Relaxed point defects in CdBe4Te5 (I-4m2)

Each is one defect in a periodic cell, named by the atoms that it adds and removes. Nearby atoms may have rearranged, and its site needn't be the most stable one. Unless it was free, the lattice is the bulk crystal's, which may come from another functional.

Sn in place of one Te atom (Be72Cd18SnTe89, charge -1, atomic moments summing to 0.6 μB), relaxed in r2SCAN+rVV10:
180
Lattice="-12.2219 -12.2219 0 -2.037 -10.1849 14.8058 -16.2958 8.1479 0" pbc="T T T"
Cd -12.219 -4.226 0.036
Cd -16.293 -4.072 0.001
Cd -4.074 -4.058 0
Cd -20.386 0.005 0
Cd -16.299 0.045 0.01
Cd -12.22 -0.047 0.005
Cd -12.229 4.073 0.002
Cd -16.299 4.227 0.037
Te -12.219 -6.325 1.843
Te -16.295 6.325 1.847
Te -16.354 -10.182 1.895
Te -24.449 -6.105 1.882
Te -20.367 -6.111 1.882
Te -16.286 -6.115 1.88
Te -8.153 -6.124 1.881
Te -12.215 -2.107 1.862
Te -24.382 -2.04 1.895
Te -20.331 -2.035 1.882
Te -16.276 -2.02 1.873
Te -8.147 -2.04 1.878
Te -4.068 -2.019 1.886
Te -20.372 2.046 1.882
Te -12.239 2.017 1.872
Te -8.184 2.034 1.88
Te -16.302 2.108 1.864
Sn -12.219 -10.186 2.207
Be -18.372 -10.183 3.235
Be -10.203 -6.15 3.232
Be -26.5 -6.072 3.234
Be -22.409 -6.106 3.235
Be -18.324 -6.112 3.236
Be -14.235 -6.149 3.232
Be -6.115 -6.113 3.237
Be -10.187 -2.052 3.232
Be -22.364 -2.036 3.236
Be -18.305 -2.031 3.238
Be -14.243 -2.048 3.234
Be -6.108 -2.03 3.236
Be -2.016 -1.996 3.236
Be -14.272 2.049 3.232
Be -10.21 2.034 3.237
Be -18.33 2.055 3.235
Be -14.34 -10.184 3.276
Be -10.099 -10.185 3.276
Te -18.349 -12.221 4.636
Te -26.49 -8.131 4.614
Te -22.418 -8.146 4.625
Te -18.344 -8.144 4.635
Te -6.096 -8.145 4.636
Te -22.391 -4.076 4.635
Te -18.32 -4.073 4.627
Te -14.247 -4.09 4.614
Te -10.192 -4.092 4.613
Te -6.113 -4.071 4.623
Te -2.03 -4.054 4.618
Te -18.319 0.011 4.624
Te -14.259 0.002 4.615
Te -10.197 -0.009 4.621
Te -14.299 -12.224 4.674
Te -10.146 -12.226 4.673
Te -14.295 -8.142 4.672
Te -10.146 -8.144 4.671
Be -20.381 -12.227 6.016
Be -16.315 -12.237 6.043
Be -12.221 -12.221 6.013
Be -12.219 -8.154 6.013
Be -28.516 -8.141 6.011
Be -24.453 -8.143 6.01
Be -20.378 -8.147 6.015
Be -16.311 -8.136 6.042
Be -8.13 -8.134 6.04
Be -24.424 -4.089 6.041
Be -20.358 -4.077 6.017
Be -16.283 -4.08 6.011
Be -12.218 -4.081 6.009
Be -8.154 -4.078 6.007
Be -4.071 -4.07 6.008
Be -20.357 0.007 6.015
Be -16.287 0.001 6.015
Be -12.226 -0.001 6.013
Te -16.307 -14.272 7.415
Te -12.219 -14.259 7.403
Te -24.439 -10.183 7.395
Te -20.37 -10.187 7.4
Te -16.309 -10.186 7.414
Te -12.223 -10.188 7.404
Te -8.139 -10.187 7.408
Te -24.432 -6.123 7.413
Te -20.37 -6.115 7.403
Te -16.303 -6.102 7.414
Te -12.217 -6.113 7.4
Te -8.139 -6.097 7.411
Te -4.068 -6.105 7.397
Te -20.366 -2.036 7.394
Te -16.288 -2.04 7.393
Te -12.217 -2.043 7.393
Te -8.155 -2.043 7.398
Te -16.289 2.042 7.394
Be -18.342 -14.266 8.793
Be -14.258 -14.259 8.786
Be -10.18 -14.26 8.788
Be -26.473 -10.182 8.78
Be -22.403 -10.184 8.789
Be -18.336 -10.189 8.799
Be -14.262 -10.184 8.787
Be -10.183 -10.188 8.786
Be -6.108 -10.189 8.786
Be -22.401 -6.119 8.797
Be -18.336 -6.11 8.794
Be -14.254 -6.112 8.785
Be -10.182 -6.111 8.79
Be -6.106 -6.104 8.788
Be -2.03 -6.113 8.781
Be -18.328 -2.037 8.78
Be -14.25 -2.042 8.779
Be -10.185 -2.04 8.789
Te -26.462 -12.223 10.149
Te -18.334 -16.295 10.175
Te -14.254 -16.294 10.161
Te -22.405 -12.222 10.173
Te -18.331 -12.228 10.182
Te -14.257 -12.221 10.172
Te -10.19 -12.224 10.176
Te -22.401 -8.152 10.183
Te -10.186 -8.151 10.173
Te -26.474 -8.147 10.167
Te -18.333 -8.149 10.181
Te -14.26 -8.146 10.176
Te -6.121 -8.148 10.156
Te -22.409 -4.078 10.172
Te -18.332 -4.074 10.166
Te -14.252 -4.078 10.167
Te -10.185 -4.075 10.178
Te -18.327 -0.001 10.156
Be -28.489 -12.222 11.54
Be -4.093 -8.146 11.54
Be -20.367 -16.303 11.572
Be -16.29 -16.294 11.561
Be -12.217 -16.298 11.558
Be -24.442 -12.224 11.566
Be -20.369 -12.226 11.57
Be -16.289 -12.227 11.575
Be -12.225 -12.227 11.574
Be -8.149 -12.22 11.566
Be -24.443 -8.154 11.571
Be -20.364 -8.146 11.581
Be -16.295 -8.144 11.575
Be -12.222 -8.146 11.566
Be -8.147 -8.149 11.564
Be -20.369 -4.073 11.561
Be -16.292 -4.075 11.559
Be -12.222 -4.07 11.57
Te -16.278 -18.333 12.887
Te -12.24 -18.336 12.886
Te -24.458 -14.258 12.927
Te -20.372 -14.262 12.925
Te -16.283 -14.265 12.93
Te -12.235 -14.269 12.925
Te -8.149 -14.259 12.919
Te -24.458 -10.189 12.926
Te -20.374 -10.188 12.927
Te -16.297 -10.185 12.924
Te -12.222 -10.185 12.921
Te -8.135 -10.185 12.921
Te -4.06 -10.181 12.886
Te -20.36 -6.103 12.929
Te -16.31 -6.104 12.928
Te -12.225 -6.111 12.922
Te -8.137 -6.116 12.927
Te -16.312 -2.036 12.885
Cd -14.26 -21.939 14.776
Cd -14.259 -18.8 14.778
Cd -10.233 -18.353 14.802
Cd -18.289 -18.347 14.8
Cd -22.419 -14.257 14.803
Cd -10.191 -14.269 14.804
Cd -26.527 -14.243 14.803
Cd -10.175 -10.187 14.799
Cd -6.07 -10.164 14.802
Cd -10.18 -6.112 14.802

Ge in place of one Te atom (Be36Cd9GeTe44), relaxed in r2SCAN+rVV10:
90
Lattice="12.2219 0 0 0 12.2219 0 6.1109 6.1109 14.8058" pbc="T T T"
Cd 0.001 4.077 0
Cd 4.066 4.062 0.004
Cd 8.154 4.067 0.004
Cd 12.221 8.14 0.01
Cd 4.067 12.176 0.017
Cd 8.154 12.186 0.014
Cd 12.222 12.224 0.01
Te 4.072 2.002 1.888
Te 8.149 2.006 1.89
Te 12.224 2.04 1.897
Te 4.085 6.081 1.899
Te 8.133 6.085 1.9
Te 12.221 6.104 1.896
Te 4.078 10.107 1.946
Te 8.152 10.114 1.938
Te 12.227 10.182 1.897
Be 6.117 10.569 3.027
Be 6.111 2.031 3.232
Be 2.044 6.114 3.242
Be 10.178 6.115 3.241
Be 2.038 2.031 3.255
Be 10.188 2.035 3.252
Be 6.109 6.159 3.311
Be 2.018 10.172 3.294
Be 10.213 10.175 3.291
Te 6.112 4.042 4.631
Te 2.04 4.07 4.636
Te 10.182 4.071 4.636
Te 10.185 8.137 4.648
Te 10.194 12.224 4.65
Te 2.041 8.134 4.651
Te 2.03 12.221 4.653
Te 6.115 12.232 4.703
Ge 6.108 7.772 4.876
Be 4.159 8.179 5.927
Be 8.064 8.188 5.919
Be 4.08 4.067 6.019
Be 8.143 4.073 6.02
Be 12.222 4.072 6.02
Be 12.223 8.146 6.011
Be 12.223 12.216 6.044
Be 4.045 12.212 6.06
Be 8.183 12.213 6.061
Te 4.092 6.114 7.379
Te 8.128 6.124 7.377
Te 12.221 6.11 7.4
Te 4.073 10.171 7.405
Te 8.153 10.171 7.405
Te 12.224 10.177 7.413
Te 4.073 14.261 7.414
Te 8.149 14.264 7.412
Te 12.221 14.26 7.412
Be 6.11 6.104 8.775
Be 10.179 6.117 8.771
Be 14.264 6.116 8.773
Be 6.112 10.185 8.777
Be 10.18 10.185 8.786
Be 14.267 10.184 8.788
Be 6.111 14.252 8.796
Be 10.185 14.255 8.795
Be 14.257 14.256 8.796
Te 6.11 8.139 10.165
Te 10.181 8.141 10.171
Te 14.257 8.14 10.173
Te 6.108 12.217 10.179
Te 10.184 12.219 10.18
Te 14.253 12.218 10.18
Te 6.107 16.293 10.171
Te 10.174 16.3 10.163
Te 14.264 16.3 10.167
Be 8.145 8.138 11.558
Be 12.219 8.138 11.566
Be 16.296 8.141 11.558
Be 8.146 12.219 11.567
Be 12.218 12.211 11.57
Be 16.291 12.219 11.568
Be 8.144 16.293 11.562
Be 12.218 16.305 11.551
Be 16.294 16.294 11.565
Te 8.154 6.099 12.927
Te 12.219 6.094 12.939
Te 16.288 6.103 12.927
Te 8.15 10.174 12.91
Te 12.22 10.169 12.923
Te 16.29 10.174 12.913
Te 8.148 14.261 12.924
Te 12.217 14.265 12.904
Te 16.291 14.261 12.925
Cd 10.195 14.192 14.801
Cd 14.242 14.194 14.8

Ge in place of one Te atom (Be72Cd18GeTe89, charge -2), relaxed in r2SCAN+rVV10:
180
Lattice="-12.2219 -12.2219 0 -2.037 -10.1849 14.8058 -16.2958 8.1479 0" pbc="T T T"
Cd -12.218 -4.115 0.015
Cd -4.073 -4.053 -0.001
Cd -16.302 -0.001 -0.001
Cd -16.299 4.117 0.016
Cd -12.226 -11.843 0.21
Cd -12.222 -8.526 0.213
Te -16.292 -10.181 1.889
Te -24.459 -6.094 1.883
Te -20.369 -6.11 1.881
Te -16.28 -6.129 1.884
Te -12.218 -6.131 1.872
Te -8.162 -6.119 1.882
Te -24.446 -2.033 1.889
Te -20.359 -2.035 1.88
Te -16.286 -2.045 1.88
Te -12.218 -2.04 1.875
Te -8.148 -2.041 1.878
Te -4.06 -2.023 1.885
Te -20.372 2.047 1.879
Te -16.302 2.044 1.877
Te -8.158 2.036 1.879
Te -12.233 2.051 1.878
Te -16.296 6.133 1.873
Ge -12.221 -10.186 2.097
Be -14.15 -10.183 3.144
Be -10.292 -10.184 3.144
Be -18.325 -10.182 3.218
Be -26.515 -6.107 3.242
Be -22.417 -6.102 3.227
Be -18.32 -6.112 3.228
Be -14.221 -6.111 3.241
Be -10.217 -6.11 3.241
Be -6.122 -6.112 3.228
Be -22.413 -2.035 3.219
Be -18.324 -2.037 3.236
Be -14.248 -2.038 3.241
Be -10.186 -2.035 3.238
Be -6.102 -2.03 3.228
Be -2.002 -2.037 3.244
Be -18.333 2.038 3.24
Be -14.269 2.04 3.241
Be -10.194 2.044 3.233
Te -18.334 -12.218 4.627
Te -14.264 -12.22 4.623
Te -10.18 -12.217 4.624
Te -26.481 -8.152 4.633
Te -22.412 -8.141 4.624
Te -18.332 -8.146 4.625
Te -14.264 -8.147 4.623
Te -10.179 -8.148 4.621
Te -6.114 -8.147 4.625
Te -22.408 -4.071 4.627
Te -18.331 -4.074 4.628
Te -14.257 -4.067 4.635
Te -10.183 -4.065 4.631
Te -6.114 -4.071 4.622
Te -2.041 -4.082 4.635
Te -18.332 -0.001 4.631
Te -14.259 0.001 4.63
Te -10.187 0.007 4.626
Be -20.366 -12.22 6.013
Be -16.276 -12.234 6.005
Be -12.221 -12.227 5.987
Be -28.518 -8.152 6.018
Be -24.449 -8.154 6.017
Be -20.368 -8.146 6.007
Be -16.275 -8.14 6.006
Be -12.22 -8.145 5.986
Be -8.168 -8.139 6.006
Be -24.463 -4.082 6.007
Be -20.374 -4.073 6.013
Be -16.29 -4.068 6.018
Be -12.218 -4.07 6.017
Be -8.149 -4.069 6.015
Be -4.076 -4.082 6.016
Be -20.377 0 6.013
Be -16.295 0 6.021
Be -12.221 0.001 6.019
Te -16.298 -14.266 7.402
Te -12.219 -14.26 7.395
Te -24.439 -10.188 7.408
Te -20.363 -10.182 7.398
Te -16.294 -10.187 7.393
Te -12.221 -10.186 7.382
Te -8.151 -10.185 7.394
Te -24.443 -6.117 7.4
Te -20.374 -6.114 7.398
Te -16.295 -6.107 7.4
Te -12.218 -6.111 7.394
Te -8.15 -6.106 7.402
Te -4.078 -6.116 7.404
Te -20.377 -2.036 7.398
Te -16.296 -2.035 7.406
Te -12.22 -2.034 7.406
Te -8.145 -2.033 7.404
Te -16.296 2.034 7.406
Be -18.329 -14.265 8.79
Be -14.254 -14.261 8.779
Be -10.186 -14.263 8.785
Be -26.48 -10.189 8.793
Be -22.4 -10.186 8.789
Be -18.323 -10.185 8.784
Be -14.251 -10.186 8.771
Be -10.19 -10.185 8.773
Be -6.121 -10.183 8.786
Be -22.411 -6.115 8.788
Be -18.331 -6.105 8.783
Be -14.251 -6.108 8.781
Be -10.187 -6.109 8.787
Be -6.116 -6.115 8.791
Be -2.039 -6.117 8.792
Be -18.338 -2.034 8.787
Be -14.256 -2.034 8.795
Be -10.182 -2.035 8.792
Te -18.33 -16.298 10.174
Te -14.259 -16.29 10.16
Te -26.484 -12.222 10.176
Te -22.408 -12.219 10.179
Te -18.33 -12.222 10.172
Te -14.256 -12.219 10.165
Te -10.186 -12.219 10.168
Te -22.406 -8.152 10.178
Te -10.183 -8.151 10.17
Te -26.481 -8.149 10.171
Te -18.331 -8.147 10.17
Te -14.257 -8.15 10.165
Te -6.108 -8.149 10.173
Te -22.408 -4.077 10.168
Te -18.335 -4.076 10.165
Te -14.261 -4.076 10.17
Te -10.183 -4.072 10.178
Te -18.334 -0.004 10.165
Be -20.364 -16.303 11.57
Be -16.29 -16.314 11.574
Be -12.225 -16.315 11.57
Be -28.518 -12.22 11.588
Be -24.452 -12.222 11.572
Be -20.368 -12.224 11.568
Be -16.29 -12.225 11.566
Be -12.22 -12.226 11.565
Be -8.147 -12.217 11.562
Be -24.449 -8.153 11.57
Be -20.367 -8.145 11.571
Be -16.291 -8.14 11.564
Be -12.219 -8.143 11.56
Be -8.142 -8.149 11.565
Be -4.076 -8.146 11.587
Be -20.37 -4.054 11.572
Be -16.298 -4.054 11.572
Be -12.225 -4.066 11.566
Te -16.219 -18.326 12.928
Te -12.306 -18.325 12.924
Te -24.477 -14.258 12.929
Te -20.379 -14.261 12.924
Te -16.286 -14.257 12.918
Te -12.233 -14.26 12.915
Te -8.151 -14.257 12.917
Te -24.481 -10.185 12.929
Te -20.385 -10.187 12.924
Te -16.297 -10.181 12.916
Te -12.214 -10.181 12.915
Te -8.121 -10.186 12.922
Te -3.995 -10.19 12.924
Te -20.363 -6.109 12.919
Te -16.307 -6.109 12.919
Te -12.219 -6.109 12.919
Te -8.117 -6.114 12.928
Te -16.385 -2.042 12.924
Cd -18.257 -18.359 14.793
Cd -10.275 -18.355 14.795
Cd -22.434 -14.256 14.799
Cd -18.328 -14.28 14.804
Cd -10.194 -14.273 14.802
Cd -26.567 -14.227 14.792
Cd -22.441 -10.178 14.802
Cd -14.254 -10.18 14.802
Cd -10.162 -10.188 14.796
Cd -6.035 -10.157 14.792
Cd -14.266 -6.085 14.803
Cd -10.167 -6.112 14.797

Ge in place of one Te atom (Be72Cd18GeTe89, charge -1, atomic moments summing to 0.6 μB), relaxed in r2SCAN+rVV10:
180
Lattice="-12.2219 -12.2219 0 -2.037 -10.1849 14.8058 -16.2958 8.1479 0" pbc="T T T"
Cd -12.22 -4.228 0.034
Cd -16.291 -4.079 0.001
Cd -4.073 -4.057 -0.001
Cd -16.301 0.042 0.008
Cd -12.221 -0.043 0.004
Cd -12.229 4.08 0.002
Cd -16.298 4.227 0.033
Cd -12.226 -11.713 0.102
Cd -12.222 -8.658 0.1
Te -12.221 -6.32 1.837
Te -16.295 6.317 1.836
Te -16.299 -10.182 1.895
Te -24.447 -6.103 1.878
Te -20.369 -6.112 1.882
Te -16.29 -6.12 1.876
Te -8.152 -6.123 1.878
Te -12.218 -2.11 1.858
Te -24.438 -2.037 1.894
Te -20.357 -2.036 1.884
Te -16.287 -2.017 1.875
Te -8.15 -2.04 1.88
Te -4.071 -2.022 1.879
Te -20.37 2.044 1.879
Te -12.23 2.015 1.873
Te -8.159 2.036 1.883
Te -16.299 2.111 1.858
Ge -12.22 -10.182 2.216
Be -18.332 -10.184 3.229
Be -14.209 -10.185 3.206
Be -10.231 -10.183 3.204
Be -14.234 -6.151 3.228
Be -10.207 -6.15 3.229
Be -26.504 -6.071 3.228
Be -22.412 -6.107 3.234
Be -18.324 -6.111 3.233
Be -6.116 -6.11 3.233
Be -10.19 -2.05 3.234
Be -22.406 -2.036 3.23
Be -18.322 -2.033 3.237
Be -14.247 -2.047 3.233
Be -6.107 -2.035 3.233
Be -2.014 -1.995 3.227
Be -14.269 2.05 3.233
Be -10.194 2.034 3.236
Be -18.328 2.055 3.233
Te -18.337 -12.223 4.629
Te -14.277 -12.214 4.65
Te -10.168 -12.214 4.647
Te -14.277 -8.154 4.65
Te -26.492 -8.13 4.613
Te -22.412 -8.147 4.626
Te -18.336 -8.145 4.628
Te -6.11 -8.145 4.628
Te -22.406 -4.075 4.631
Te -18.33 -4.073 4.627
Te -14.25 -4.09 4.612
Te -10.196 -4.091 4.613
Te -6.111 -4.072 4.626
Te -2.029 -4.052 4.613
Te -18.329 0.01 4.622
Te -14.26 0.002 4.616
Te -10.19 -0.007 4.625
Te -10.169 -8.154 4.65
Be -20.37 -12.227 6.015
Be -16.297 -12.229 6.023
Be -12.22 -12.224 6.005
Be -28.519 -8.147 6.013
Be -24.452 -8.139 6.009
Be -20.371 -8.148 6.014
Be -16.295 -8.144 6.023
Be -12.222 -8.147 6.007
Be -8.148 -8.145 6.023
Be -24.446 -4.08 6.024
Be -20.369 -4.073 6.016
Be -16.287 -4.08 6.009
Be -12.221 -4.079 6.01
Be -8.155 -4.082 6.007
Be -4.067 -4.07 6.01
Be -20.369 0.001 6.011
Be -16.293 -0.001 6.012
Be -12.225 0 6.015
Te -16.297 -14.264 7.406
Te -12.221 -14.261 7.4
Te -24.446 -10.18 7.395
Te -20.371 -10.187 7.4
Te -16.297 -10.187 7.406
Te -12.223 -10.186 7.394
Te -8.149 -10.188 7.405
Te -24.444 -6.115 7.41
Te -20.371 -6.112 7.402
Te -16.296 -6.109 7.404
Te -12.22 -6.109 7.402
Te -8.145 -6.108 7.403
Te -4.069 -6.111 7.396
Te -20.367 -2.035 7.399
Te -16.288 -2.039 7.395
Te -12.222 -2.042 7.395
Te -8.15 -2.045 7.399
Te -16.293 2.035 7.398
Be -18.331 -14.271 8.791
Be -14.255 -14.264 8.787
Be -10.189 -14.265 8.793
Be -26.479 -10.189 8.788
Be -22.408 -10.181 8.787
Be -18.33 -10.188 8.788
Be -14.254 -10.186 8.784
Be -10.189 -10.189 8.784
Be -6.112 -10.182 8.786
Be -22.405 -6.111 8.794
Be -18.331 -6.106 8.788
Be -14.256 -6.107 8.789
Be -10.183 -6.111 8.787
Be -6.109 -6.112 8.786
Be -2.034 -6.114 8.787
Be -18.327 -2.036 8.786
Be -14.254 -2.037 8.788
Be -10.186 -2.041 8.786
Te -18.329 -16.305 10.178
Te -14.256 -16.297 10.171
Te -26.475 -12.224 10.166
Te -22.404 -12.222 10.169
Te -18.331 -12.228 10.173
Te -14.26 -12.223 10.171
Te -10.184 -12.224 10.176
Te -26.483 -8.156 10.177
Te -10.185 -8.15 10.17
Te -22.402 -8.147 10.179
Te -18.332 -8.148 10.171
Te -14.263 -8.147 10.173
Te -6.111 -8.147 10.165
Te -22.402 -4.069 10.174
Te -18.333 -4.074 10.171
Te -14.261 -4.07 10.175
Te -10.184 -4.074 10.176
Te -18.329 0 10.166
Be -20.366 -16.302 11.57
Be -16.285 -16.306 11.579
Be -12.228 -16.307 11.578
Be -28.501 -12.222 11.573
Be -24.444 -12.223 11.563
Be -20.368 -12.223 11.567
Be -16.292 -12.227 11.572
Be -12.223 -12.228 11.569
Be -8.144 -12.219 11.566
Be -24.445 -8.152 11.568
Be -20.364 -8.142 11.575
Be -16.297 -8.142 11.572
Be -12.221 -8.149 11.563
Be -8.143 -8.149 11.561
Be -4.086 -8.149 11.571
Be -20.362 -4.061 11.579
Be -16.302 -4.063 11.578
Be -12.223 -4.071 11.567
Te -16.244 -18.34 12.925
Te -12.276 -18.338 12.923
Te -24.464 -14.259 12.921
Te -20.375 -14.26 12.922
Te -16.283 -14.262 12.93
Te -12.235 -14.263 12.926
Te -8.151 -14.258 12.919
Te -24.464 -10.188 12.921
Te -20.376 -10.185 12.924
Te -16.3 -10.184 12.923
Te -12.22 -10.187 12.92
Te -8.131 -10.184 12.92
Te -4.026 -10.179 12.928
Te -20.359 -6.104 12.928
Te -16.31 -6.107 12.928
Te -12.222 -6.113 12.919
Te -8.134 -6.116 12.922
Te -16.35 -2.032 12.925
Cd -18.286 -18.356 14.793
Cd -10.237 -18.355 14.795
Cd -22.424 -14.259 14.801
Cd -10.193 -14.271 14.804
Cd -26.534 -14.236 14.794
Cd -22.427 -10.182 14.803
Cd -10.17 -10.187 14.799
Cd -6.066 -10.16 14.795
Cd -10.175 -6.112 14.8

Na in place of one Cd atom (Be72Cd17NaTe90, charge -1), relaxed in r2SCAN+rVV10:
180
Lattice="-12.2219 -12.2219 0 -2.037 -10.1849 14.8058 -16.2958 8.1479 0" pbc="T T T"
Na -12.226 -12.221 0.005
Cd -12.223 -8.265 0.049
Cd -16.277 -8.17 0
Cd -8.171 -8.167 -0.001
Cd -16.297 -4.078 0.006
Cd -12.222 -4.091 0.007
Cd -4.056 -4.051 -0.001
Cd -20.38 0.008 0.001
Cd -16.299 0.022 0.009
Cd -12.223 0.01 0.001
Cd -12.246 4.1 0
Cd -16.301 4.196 0.047
Te -16.279 -10.204 1.886
Te -24.459 -6.088 1.885
Te -20.37 -6.11 1.883
Te -16.296 -6.118 1.883
Te -12.221 -6.139 1.873
Te -8.149 -6.114 1.88
Te -24.457 -2.054 1.883
Te -20.372 -2.033 1.885
Te -16.294 -2.034 1.886
Te -12.219 -2.033 1.882
Te -8.142 -2.036 1.882
Te -4.058 -2.016 1.885
Te -20.369 2.046 1.882
Te -12.222 2.047 1.881
Te -8.143 2.037 1.882
Te -16.298 2.07 1.873
Te -12.22 -10.219 1.987
Te -16.298 6.149 1.988
Be -18.318 -10.188 3.232
Be -22.419 -6.102 3.23
Be -18.332 -6.11 3.241
Be -14.253 -6.112 3.241
Be -10.188 -6.111 3.24
Be -6.111 -6.107 3.239
Be -22.421 -2.038 3.234
Be -18.334 -2.034 3.243
Be -14.255 -2.033 3.244
Be -10.179 -2.031 3.238
Be -6.095 -2.03 3.232
Be -18.328 2.041 3.243
Be -14.264 2.042 3.239
Be -10.183 2.042 3.236
Be -14.244 -10.164 3.275
Be -10.195 -10.163 3.273
Be -26.494 -6.127 3.273
Be -2.025 -2.054 3.277
Te -18.328 -12.22 4.636
Te -22.41 -8.143 4.624
Te -18.33 -8.149 4.63
Te -6.116 -8.145 4.63
Te -22.415 -4.072 4.635
Te -18.334 -4.072 4.634
Te -14.258 -4.072 4.631
Te -10.186 -4.067 4.627
Te -6.112 -4.068 4.629
Te -18.333 0.002 4.635
Te -14.256 0.005 4.632
Te -10.183 0.005 4.63
Te -14.271 -12.219 4.661
Te -10.176 -12.219 4.658
Te -26.469 -8.164 4.651
Te -14.269 -8.13 4.654
Te -10.173 -8.129 4.654
Te -2.05 -4.089 4.657
Be -20.365 -12.217 6.017
Be -16.295 -12.222 6.034
Be -12.222 -12.223 6.027
Be -28.515 -8.152 6.021
Be -24.44 -8.158 6.02
Be -20.371 -8.15 6.007
Be -16.297 -8.142 6.025
Be -12.219 -8.144 6.021
Be -8.146 -8.135 6.029
Be -24.448 -4.075 6.031
Be -20.375 -4.078 6.016
Be -16.294 -4.075 6.02
Be -12.219 -4.072 6.017
Be -8.149 -4.067 6.013
Be -4.08 -4.082 6.027
Be -20.375 0 6.018
Be -16.293 0.001 6.021
Be -12.217 0.002 6.02
Te -16.302 -14.264 7.411
Te -12.222 -14.263 7.41
Te -24.429 -10.184 7.403
Te -20.365 -10.181 7.403
Te -16.304 -10.181 7.411
Te -12.225 -10.183 7.408
Te -8.147 -10.18 7.404
Te -24.444 -6.124 7.4
Te -20.375 -6.121 7.393
Te -16.298 -6.113 7.402
Te -12.217 -6.11 7.399
Te -8.143 -6.095 7.402
Te -4.084 -6.112 7.403
Te -20.372 -2.04 7.394
Te -16.292 -2.037 7.397
Te -12.213 -2.037 7.4
Te -8.143 -2.033 7.402
Te -16.289 2.039 7.402
Be -18.331 -14.262 8.797
Be -14.259 -14.264 8.792
Be -10.184 -14.264 8.79
Be -26.467 -10.185 8.78
Be -22.399 -10.188 8.793
Be -18.333 -10.18 8.797
Be -14.262 -10.181 8.791
Be -10.185 -10.182 8.787
Be -6.114 -10.183 8.786
Be -22.414 -6.119 8.78
Be -18.336 -6.106 8.779
Be -14.251 -6.11 8.779
Be -10.181 -6.106 8.786
Be -6.117 -6.106 8.786
Be -2.037 -6.115 8.777
Be -18.333 -2.037 8.781
Be -14.251 -2.037 8.784
Be -10.178 -2.037 8.789
Te -22.425 -4.087 10.146
Te -18.336 -4.082 10.146
Te -18.333 0.01 10.146
Te -18.327 -16.298 10.18
Te -14.257 -16.302 10.17
Te -26.462 -12.211 10.151
Te -22.401 -12.224 10.176
Te -18.333 -12.221 10.177
Te -14.258 -12.222 10.173
Te -10.187 -12.222 10.17
Te -26.478 -8.153 10.174
Te -22.403 -8.15 10.175
Te -18.335 -8.14 10.172
Te -14.262 -8.142 10.173
Te -10.185 -8.144 10.172
Te -6.13 -8.134 10.153
Te -14.24 -4.084 10.151
Te -10.18 -4.072 10.175
Be -28.498 -12.236 11.534
Be -4.093 -8.161 11.533
Be -20.392 -4.059 11.531
Be -16.277 -4.059 11.532
Be -20.365 -16.297 11.569
Be -16.287 -16.308 11.576
Be -12.222 -16.312 11.573
Be -24.444 -12.227 11.566
Be -20.367 -12.221 11.57
Be -16.294 -12.22 11.567
Be -12.221 -12.223 11.566
Be -8.146 -12.217 11.562
Be -8.146 -8.153 11.566
Be -24.441 -8.149 11.568
Be -20.367 -8.134 11.576
Be -16.3 -8.132 11.573
Be -12.223 -8.142 11.564
Be -12.222 -4.067 11.568
Te -4.039 -10.185 12.821
Te -16.338 -2.037 12.822
Te -16.278 -18.348 12.92
Te -12.244 -18.349 12.919
Te -24.476 -14.258 12.933
Te -20.372 -14.259 12.925
Te -16.297 -14.258 12.921
Te -12.223 -14.263 12.918
Te -8.144 -14.257 12.92
Te -24.452 -10.186 12.922
Te -20.374 -10.182 12.922
Te -16.299 -10.18 12.92
Te -12.222 -10.182 12.92
Te -8.121 -10.186 12.928
Te -20.355 -6.094 12.917
Te -16.317 -6.093 12.919
Te -12.23 -6.109 12.923
Te -8.145 -6.112 12.923
Cd -26.602 -14.256 14.758
Cd -22.429 -14.256 14.801
Cd -10.18 -14.263 14.804
Cd -10.166 -10.184 14.797
Cd -5.997 -10.184 14.757
Cd -10.187 -6.11 14.8
